Relaxed structures from a DFT study of the etch step (*O)SiF3 + FNO(g) → *ONO + SiF4(g) (FNO breaking the last Si-O back bond; once the site has reacted with 1 HF) on amorphous SiO2 with 4.1 F per nm²

They can include metastable forms, forms that only their symmetry keeps from distorting, and reference structures, such as a clean host or a free molecule. Many lattices were held, and may come from another functional. Learned potentials proposed many of the starting structures, and made any amorphous part.

A slab (4 F, 7 H, 1 N, 55 O and 28 Si atoms), relaxed in r2SCAN+rVV10 with the first 34 atoms held:
95
Lattice="12.0481 0 0 -0.1842 12.0409 0 0 0 25" pbc="T T F"
H 6.495 8.504 6
H 1.397 2.37 6.221
H 5.891 4.253 6.189
H 11.44 11.547 6.236
O 0.269 11.59 6.618
O 0.771 2.226 6.933
O 8.161 3.645 7.092
H 10.634 4.226 7.212
Si 6.606 3.958 7.436
Si 6.571 8.685 7.449
Si 0.771 0.764 7.654
O 7.192 10.182 7.744
H 2.94 4.14 7.884
Si 9.444 3.98 8.027
O 5.941 2.668 8.148
O 7.549 7.546 8.092
O 5.076 8.57 8.086
O 2.237 0.405 8.21
O 6.488 5.182 8.481
O 9.145 0.083 8.704
O 11.695 0.874 8.784
O 9.067 5.368 8.81
O 3.884 10.753 8.875
O 9.703 2.679 8.951
Si 7.654 6.183 8.968
Si 7.948 10.878 9
Si 3.326 0.06 9.346
Si 10.2 1.178 9.301
Si 4.285 9.267 9.312
O 8.806 9.659 9.647
O 2.968 8.441 9.835
O 6.863 11.426 10.101
O 5.329 9.28 10.562
O 2.308 11.819 10.685
Si 3.018 4.297 9.329
O 3.008 5.892 9.472
O 4.471 1.165 9.664
Si 5.363 2.518 9.664
O 4.387 3.751 9.991
O 1.814 3.581 10.149
O 7.28 6.484 10.5
Si 2.849 7.025 10.58
O 6.539 2.628 10.789
O 10.355 1.088 10.902
Si 9.169 9.465 11.226
O 1.399 6.796 11.282
O 11.744 3.274 11.544
O 10.655 10.001 11.507
O 4.123 7.039 11.595
O 9.066 3.189 11.738
Si 1.311 3.309 11.666
Si 7.109 11.508 11.708
O 8.994 7.956 11.751
Si 10.465 2.365 11.901
Si 4.985 8.393 11.923
O 7.97 0.882 12.048
Si 7.63 2.463 11.973
Si 7.661 7.04 11.965
Si 1.996 0.282 12.133
O 8.144 10.354 12.105
O 1.96 1.915 12.222
O 0.311 11.803 12.346
O 6.414 7.953 12.526
O 1.704 4.575 12.635
Si 1.166 6.114 12.74
O 5.853 11.394 12.737
Si 11.41 10.594 12.802
O 4.02 9.264 12.887
O 7.943 5.813 12.95
O 11.692 6.108 13.337
O 2.732 11.604 13.26
O 10.717 1.84 13.402
O 0.225 9.346 13.363
O 7.152 2.825 13.481
H 8.497 5.995 13.729
O 1.925 7.171 13.729
O 10.364 11.247 13.879
Si 3.36 10.278 13.963
Si 1.141 8.463 14.37
Si 5.888 11.422 14.377
Si 10.277 0.707 14.453
Si 7.404 1.935 14.816
O 8.755 1.041 14.861
Si 11.261 6.499 14.869
O 9.658 6.781 14.902
O 2.282 9.481 14.888
F 7.108 10.551 14.872
O 4.536 10.779 14.945
O 6.197 0.874 14.956
O 0.082 7.777 15.404
F 11.164 0.857 15.744
F 11.574 5.265 15.798
O 7.993 8.048 15.802
N 9.121 8.034 15.821
F 7.389 2.917 16.037

A slab (4 F, 7 H, 1 N, 55 O and 28 Si atoms), relaxed in r2SCAN+rVV10 with the first 34 atoms held:
95
Lattice="12.0481 0 0 -0.1842 12.0409 0 0 0 25" pbc="T T F"
H 6.495 8.504 6
H 1.397 2.37 6.221
H 5.891 4.253 6.189
H 11.44 11.547 6.235
O 0.269 11.591 6.618
O 0.771 2.226 6.933
O 8.161 3.645 7.092
H 10.633 4.226 7.212
Si 6.606 3.958 7.436
Si 6.571 8.685 7.449
Si 0.771 0.764 7.654
O 7.192 10.182 7.744
H 2.94 4.14 7.884
Si 9.444 3.98 8.027
O 5.941 2.668 8.148
O 7.549 7.546 8.092
O 5.076 8.57 8.086
O 2.237 0.405 8.21
O 6.488 5.182 8.481
O 9.145 0.083 8.704
O 11.695 0.874 8.784
O 9.067 5.368 8.81
O 3.884 10.753 8.875
O 9.703 2.679 8.951
Si 7.654 6.183 8.968
Si 7.948 10.878 9.001
Si 3.326 0.06 9.347
Si 10.2 1.178 9.301
Si 4.285 9.267 9.312
O 8.806 9.659 9.647
O 2.968 8.441 9.835
O 6.863 11.426 10.101
O 5.329 9.28 10.562
O 2.308 11.819 10.685
Si 3.017 4.303 9.333
O 3.009 5.897 9.475
O 4.47 1.165 9.661
Si 5.36 2.516 9.661
O 4.388 3.751 9.991
O 1.813 3.601 10.165
O 7.267 6.478 10.491
Si 2.838 7.029 10.587
O 6.54 2.615 10.788
O 10.343 1.099 10.903
Si 9.17 9.446 11.225
O 1.387 6.797 11.282
O 11.723 3.289 11.531
O 10.655 9.975 11.523
O 4.113 7.044 11.601
Si 1.293 3.326 11.677
O 8.988 7.924 11.703
Si 7.116 11.494 11.709
O 9.052 3.209 11.766
Si 10.463 2.368 11.906
Si 4.986 8.39 11.925
O 7.992 0.869 12.042
Si 7.619 2.436 11.975
Si 7.651 7.032 11.958
Si 1.989 0.286 12.132
O 8.137 10.329 12.101
O 1.933 1.922 12.221
O 0.307 11.794 12.337
O 6.408 7.92 12.536
O 1.643 4.592 12.66
H 8.558 5.156 12.734
O 5.867 11.409 12.745
Si 1.134 6.146 12.756
Si 11.413 10.581 12.811
O 4.041 9.281 12.887
O 7.897 5.814 12.982
O 11.658 6.2 13.346
O 2.737 11.617 13.256
O 10.721 1.847 13.403
O 0.25 9.354 13.379
O 7.154 2.819 13.48
O 1.943 7.187 13.717
O 10.364 11.254 13.871
Si 3.38 10.297 13.961
Si 1.179 8.476 14.386
Si 5.911 11.429 14.388
Si 10.287 0.706 14.456
O 9.671 7.466 14.633
Si 7.416 1.944 14.829
Si 11.11 6.737 14.804
O 8.769 1.057 14.866
O 2.317 9.498 14.893
F 7.13 10.558 14.873
O 4.551 10.798 14.946
O 6.214 0.881 14.97
O 0.148 7.79 15.435
O 7.585 7.617 15.461
F 11.184 0.855 15.738
N 8.536 7.038 15.679
F 10.995 5.498 15.768
F 7.403 2.942 16.034
